Relaxed structures: CdGa4Bi4S

Films of CdGa4Bi4S with (010) faces were cut to different thicknesses. Each has the bulk's composition, and bare surfaces. Indices refer to the conventional cell of the ordered crystal (Cm). On the hexagonal axes of the simpler crystal in which Ga and Cd aren't told apart, (010) is of the type {11-20}. The in-plane lattice was held at the bulk's, and all atoms relaxed.

CdGa4Bi4S (R3m), relaxed in PBEsol:
{"group": "R3m", "cell": {"a": 4.432, "c": 53.52}, "sites": [["Bi", "3a", 0, 0, 0.1434], ["Bi", "3a", 0, 0, 0.5453], ["Bi", "3a", 0, 0, 0.7417], ["Bi", "3a", 0, 0, 0.9471], ["Cd", "3a", 0, 0, 0.0005], ["Ga", "3a", 0, 0, 0.1945], ["Ga", "3a", 0, 0, 0.3914], ["Ga", "3a", 0, 0, 0.5965], ["Ga", "3a", 0, 0, 0.7929], ["S", "3a", 0, 0, 0.3479]]}

CdGa4Bi4S (R3m), relaxed in r2SCAN+D4:
{"group": "R3m", "cell": {"a": 4.424, "c": 53.694}, "sites": [["Bi", "3a", 0, 0, 0.0532], ["Bi", "3a", 0, 0, 0.258], ["Bi", "3a", 0, 0, 0.4548], ["Bi", "3a", 0, 0, 0.8564], ["Cd", "3a", 0, 0, 0.9999], ["Ga", "3a", 0, 0, 0.2071], ["Ga", "3a", 0, 0, 0.4037], ["Ga", "3a", 0, 0, 0.6085], ["Ga", "3a", 0, 0, 0.8054], ["S", "3a", 0, 0, 0.6518]]}

The (010) surface of CdGa4Bi4S (R3m), 4.4 Å film, relaxed in r2SCAN:
20
Lattice="18.1621 0.0124 0 -1.0932 7.6212 0 0 0 15.216" pbc="T T F"
Bi 11.588 0.215 6.114
Bi 4.123 1.59 6.099
Bi 14.754 3.322 6.117
Bi 7.32 4.684 6.129
S 0.156 6.314 6.727
Ga 13.967 0.96 7.268
Ga 6.498 2.332 7.272
Cd 17.245 4.044 7.273
Ga 9.683 5.488 7.279
Ga 2.219 6.944 7.371
Ga 2.765 3.134 7.845
Cd 17.792 0.233 7.943
Ga 10.23 1.677 7.937
Ga 13.42 4.771 7.948
Ga 5.951 6.143 7.944
S 0.703 2.503 8.489
Bi 7.867 0.873 9.087
Bi 11.041 4.025 9.102
Bi 3.576 5.401 9.117
Bi 14.207 7.132 9.099

The (010) surface of CdGa4Bi4S (R3m), 4.4 Å film, relaxed in PBEsol:
20
Lattice="18.0219 -0.0002 0 -1.09 7.5988 0 0 0 15.216" pbc="T T F"
Bi 11.506 0.21 6.111
Bi 4.089 1.575 6.098
Bi 14.646 3.301 6.11
Bi 7.269 4.647 6.125
S 0.124 6.295 6.722
Ga 13.862 0.959 7.286
Ga 6.447 2.314 7.289
Cd 17.113 4.028 7.274
Ga 9.605 5.477 7.292
Ga 2.191 6.918 7.377
Ga 2.736 3.119 7.839
Cd 17.658 0.228 7.942
Ga 10.15 1.677 7.924
Ga 13.317 4.758 7.931
Ga 5.902 6.113 7.927
S 0.669 2.495 8.494
Bi 7.814 0.847 9.091
Bi 10.961 4.009 9.105
Bi 3.544 5.375 9.118
Bi 14.101 7.1 9.106

The (010) surface of CdGa4Bi4S (R3m), 4.4 Å film, relaxed in r2SCAN+D4:
20
Lattice="18.0765 0.0119 0 -1.0882 7.5867 0 0 0 15.216" pbc="T T F"
Bi 11.53 0.218 6.103
Bi 4.105 1.58 6.089
Bi 14.678 3.317 6.106
Bi 7.286 4.661 6.118
S 0.155 6.281 6.712
Ga 13.9 0.961 7.265
Ga 6.471 2.318 7.271
Cd 17.163 4.018 7.273
Ga 9.638 5.465 7.279
Ga 2.213 6.908 7.37
Ga 2.757 3.115 7.846
Cd 17.707 0.225 7.943
Ga 10.182 1.671 7.937
Ga 5.927 6.111 7.945
Ga 13.355 4.755 7.951
S 0.7 2.488 8.504
Bi 7.83 0.868 9.098
Bi 10.986 4.011 9.114
Bi 3.561 5.373 9.127
Bi 14.134 7.111 9.11

The (010) surface of CdGa4Bi4S (R3m), 6.6 Å film, relaxed in r2SCAN:
30
Lattice="18.1621 0.0124 0 -1.0932 7.6212 0 0 0 17.4321" pbc="T T F"
Bi 11.417 0.414 6.197
Bi 3.791 1.901 6.197
Bi 14.65 3.481 6.191
Bi 7.098 4.955 6.178
S 0.055 6.367 6.658
Ga 14.01 0.941 6.934
Ga 6.396 2.416 6.919
Ga 9.675 5.482 6.917
Cd 17.325 3.965 7.032
Ga 2.185 6.982 6.992
Bi 7.841 0.928 8.716
Ga 10.629 1.245 8.716
S 0.586 2.525 8.716
Ga 2.935 2.698 8.716
Bi 11.085 3.997 8.716
Ga 13.864 4.275 8.716
Bi 3.591 5.409 8.716
Ga 6.354 5.784 8.716
Bi 14.323 7.042 8.716
Cd -1.011 7.576 8.716
Cd 17.325 3.965 10.4
Ga 2.185 6.982 10.44
Ga 14.01 0.941 10.498
Ga 6.396 2.416 10.513
Ga 9.675 5.482 10.515
S 0.055 6.367 10.774
Bi 11.417 0.414 11.235
Bi 3.791 1.901 11.235
Bi 14.65 3.481 11.241
Bi 7.098 4.955 11.254

The (010) surface of CdGa4Bi4S (R3m), 6.6 Å film, relaxed in PBEsol:
30
Lattice="18.0219 -0.0002 0 -1.09 7.5988 0 0 0 17.4321" pbc="T T F"
Bi 11.331 0.409 6.198
Bi 3.745 1.902 6.207
Bi 14.535 3.459 6.195
Bi 7.032 4.939 6.177
S 0.027 6.357 6.665
Ga 6.338 2.41 6.942
Ga 9.594 5.464 6.932
Ga 13.912 0.928 6.959
Ga 2.166 6.966 7.021
Cd 17.18 3.97 7.064
Bi 7.799 0.918 8.716
Ga 10.582 1.211 8.716
S 0.544 2.512 8.716
Ga 2.894 2.67 8.716
Bi 10.999 3.967 8.716
Ga 13.766 4.219 8.716
Bi 3.574 5.372 8.716
Ga 6.336 5.75 8.716
Bi 14.221 6.986 8.716
Cd -0.991 7.553 8.716
Cd 17.18 3.97 10.368
Ga 2.166 6.966 10.411
Ga 13.912 0.928 10.473
Ga 6.338 2.41 10.49
Ga 9.594 5.464 10.5
S 0.027 6.357 10.767
Bi 11.331 0.409 11.234
Bi 3.745 1.902 11.225
Bi 14.535 3.459 11.237
Bi 7.032 4.939 11.255

The (010) surface of CdGa4Bi4S (R3m), 6.6 Å film, relaxed in r2SCAN+D4:
30
Lattice="18.0765 0.0119 0 -1.0882 7.5867 0 0 0 17.4321" pbc="T T F"
Bi 11.358 0.417 6.193
Bi 3.769 1.898 6.194
Bi 14.577 3.474 6.187
Bi 7.061 4.934 6.174
S 0.05 6.338 6.654
Ga 13.945 0.939 6.932
Ga 6.368 2.401 6.918
Ga 9.631 5.456 6.915
Cd 17.246 3.938 7.03
Ga 2.178 6.951 6.99
Bi 7.806 0.921 8.716
Ga 10.584 1.235 8.716
S 0.582 2.511 8.716
Ga 2.927 2.681 8.716
Bi 11.033 3.979 8.716
Ga 13.802 4.253 8.716
Bi 3.577 5.385 8.716
Ga 6.331 5.75 8.716
Bi 14.251 7.011 8.716
Cd -1.007 7.535 8.716
Cd 17.246 3.938 10.402
Ga 2.178 6.951 10.442
Ga 13.945 0.939 10.5
Ga 6.368 2.401 10.514
Ga 9.631 5.456 10.517
S 0.05 6.338 10.778
Bi 11.358 0.417 11.239
Bi 3.769 1.898 11.238
Bi 14.577 3.474 11.245
Bi 7.061 4.934 11.258

The (010) surface of CdGa4Bi4S (R3m), 8.9 Å film, relaxed in r2SCAN:
40
Lattice="18.1621 0.0124 0 -1.0932 7.6212 0 0 0 19.6481" pbc="T T F"
Bi 11.463 0.391 6.098
Bi 3.79 1.868 6.106
Bi 14.687 3.479 6.131
Bi 7.072 4.952 6.128
S 0.031 6.354 6.743
Ga 13.983 1 7.007
Ga 6.333 2.463 6.983
Ga 9.608 5.543 6.998
Ga 2.139 7.03 7.115
Cd 17.264 3.965 7.229
Ga 10.535 1.372 8.498
Ga 2.889 2.822 8.534
Ga 13.739 4.428 8.526
Ga 6.222 5.902 8.574
Bi 7.802 0.991 8.749
Cd -1.067 7.591 8.695
S 0.584 2.541 8.811
Bi 11.011 4.076 8.808
Bi 14.261 7.132 8.816
Bi 3.504 5.492 8.855
Bi 11.557 0.266 10.84
Bi 4.05 1.681 10.793
Bi 14.808 3.321 10.832
S 0.037 6.352 10.837
Bi 7.256 4.802 10.899
Cd -0.521 3.781 10.953
Ga 14.286 0.617 11.122
Ga 6.769 2.091 11.074
Ga 9.989 5.183 11.15
Ga 2.342 6.633 11.114
Cd 17.81 0.155 12.419
Ga 2.686 3.219 12.533
Ga 13.437 4.81 12.641
Ga 10.155 1.733 12.65
Ga 5.787 6.274 12.665
S 0.578 2.544 12.905
Bi 7.619 1.142 13.52
Bi 10.917 4.202 13.55
Bi 3.243 5.678 13.542
Bi 14.141 7.29 13.518

The (010) surface of CdGa4Bi4S (R3m), 8.9 Å film, relaxed in PBEsol:
40
Lattice="18.0219 -0.0002 0 -1.09 7.5988 0 0 0 19.6481" pbc="T T F"
Bi 11.393 0.374 6.088
Bi 3.75 1.848 6.102
Bi 14.585 3.453 6.127
Bi 7.007 4.927 6.124
S 0.001 6.334 6.775
Ga 13.885 0.994 7.044
Ga 6.268 2.455 7.012
Ga 9.519 5.53 7.028
Ga 2.116 7.01 7.164
Cd 17.118 3.962 7.279
Ga 10.469 1.366 8.469
Ga 2.858 2.809 8.516
Ga 13.632 4.402 8.504
Ga 6.187 5.881 8.564
Cd -1.054 7.568 8.719
Bi 7.751 0.987 8.764
S 0.557 2.523 8.816
Bi 10.92 4.063 8.835
Bi 3.481 5.463 8.89
Bi 14.151 7.095 8.85
Bi 11.465 0.264 10.813
Bi 4.026 1.663 10.758
Bi 14.696 3.296 10.798
S 0.012 6.322 10.832
Cd -0.509 3.769 10.929
Bi 7.206 4.786 10.884
Ga 14.177 0.602 11.144
Ga 6.732 2.081 11.085
Ga 2.313 6.609 11.132
Ga 9.924 5.165 11.18
Cd 17.663 0.162 12.369
Ga 2.661 3.211 12.484
Ga 10.064 1.731 12.62
Ga 13.34 4.793 12.605
Ga 5.723 6.255 12.636
S 0.546 2.535 12.873
Bi 7.552 1.128 13.524
Bi 3.205 5.647 13.546
Bi 14.04 7.252 13.521
Bi 10.848 4.173 13.56

The (010) surface of CdGa4Bi4S (R3m), 8.9 Å film, relaxed in r2SCAN+D4:
40
Lattice="18.0765 0.0119 0 -1.0882 7.5867 0 0 0 19.6481" pbc="T T F"
Bi 11.408 0.391 6.093
Bi 3.768 1.862 6.103
Bi 14.615 3.469 6.126
Bi 7.036 4.932 6.123
S 0.028 6.324 6.743
Ga 13.918 0.998 7.013
Ga 6.303 2.452 6.99
Ga 9.562 5.518 7.005
Ga 2.132 6.999 7.123
Cd 17.18 3.942 7.239
Ga 10.488 1.364 8.493
Ga 2.879 2.807 8.531
Ga 13.674 4.407 8.522
Ga 6.197 5.871 8.571
Cd -1.062 7.555 8.697
Bi 7.767 0.986 8.756
S 0.58 2.528 8.82
Bi 10.956 4.058 8.817
Bi 14.192 7.1 8.825
Bi 3.49 5.466 8.863
Bi 11.501 0.264 10.832
Bi 4.034 1.673 10.785
Bi 14.736 3.307 10.823
S 0.036 6.321 10.828
Bi 7.223 4.78 10.892
Cd -0.517 3.761 10.951
Ga 14.218 0.613 11.127
Ga 6.742 2.078 11.077
Ga 2.335 6.601 11.117
Ga 9.944 5.157 11.156
Cd 17.724 0.149 12.409
Ga 2.676 3.206 12.525
Ga 10.106 1.725 12.643
Ga 13.374 4.791 12.635
Ga 5.759 6.245 12.658
S 0.572 2.53 12.906
Bi 7.58 1.139 13.525
Bi 3.224 5.655 13.545
Bi 14.071 7.263 13.522
Bi 10.864 4.184 13.555
